Relaxed crystal structures

ThAuSi (P-6m2), relaxed in PBE:
{"group": "P-6m2", "cell": {"a": 4.315, "c": 4.156}, "sites": [["Th", "1a", 0, 0, 0], ["Au", "1d", "1/3", "2/3", 0.5], ["Si", "1f", "2/3", "1/3", 0.5]]}

KTh2Si6 (P6/mmm), relaxed in PBE:
{"group": "P6/mmm", "cell": {"a": 4.088, "c": 13.853}, "sites": [["K", "1a", 0, 0, 0], ["Th", "2e", 0, 0, 0.3535], ["Si", "4h", "1/3", "2/3", 0.1914], ["Si", "2d", "1/3", "2/3", 0.5]]}

KTh2Si6 (P-3m1), relaxed in PBE:
{"group": "P-3m1", "cell": {"a": 4.019, "c": 14.67}, "sites": [["K", "1a", 0, 0, 0], ["Th", "2c", 0, 0, 0.3617], ["Si", "2d", "1/3", "2/3", 0.1712], ["Si", "2d", "2/3", "1/3", 0.2211], ["Si", "2d", "1/3", "2/3", 0.4982]]}

BaTh2Au3Si3 (P-6m2), relaxed in PBE:
{"group": "P-6m2", "cell": {"a": 4.346, "c": 13.213}, "sites": [["Ba", "1a", 0, 0, 0], ["Th", "2g", 0, 0, 0.34], ["Au", "2h", "1/3", "2/3", 0.1894], ["Si", "2i", "2/3", "1/3", 0.1935], ["Au", "1d", "1/3", "2/3", 0.5], ["Si", "1f", "2/3", "1/3", 0.5]]}

BaTh2Au2Si4 (P-6m2), relaxed in PBE:
{"group": "P-6m2", "cell": {"a": 4.304, "c": 13.108}, "sites": [["Ba", "1a", 0, 0, 0], ["Th", "2g", 0, 0, 0.3486], ["Au", "2h", "1/3", "2/3", 0.1957], ["Si", "2i", "2/3", "1/3", 0.1903], ["Si", "1d", "1/3", "2/3", 0.5], ["Si", "1f", "2/3", "1/3", 0.5]]}

SrTh2Au2Si4 (P-6m2), relaxed in PBE:
{"group": "P-6m2", "cell": {"a": 4.283, "c": 12.775}, "sites": [["Sr", "1a", 0, 0, 0], ["Th", "2g", 0, 0, 0.3446], ["Au", "2h", "1/3", "2/3", 0.1832], ["Si", "2i", "2/3", "1/3", 0.1839], ["Si", "1d", "1/3", "2/3", 0.5], ["Si", "1f", "2/3", "1/3", 0.5]]}

RaTh2Au2Si4 (P-6m2), relaxed in PBE:
{"group": "P-6m2", "cell": {"a": 4.315, "c": 13.295}, "sites": [["Ra", "1a", 0, 0, 0], ["Th", "2g", 0, 0, 0.3508], ["Au", "2h", "1/3", "2/3", 0.2006], ["Si", "2i", "2/3", "1/3", 0.1955], ["Si", "1d", "1/3", "2/3", 0.5], ["Si", "1f", "2/3", "1/3", 0.5]]}
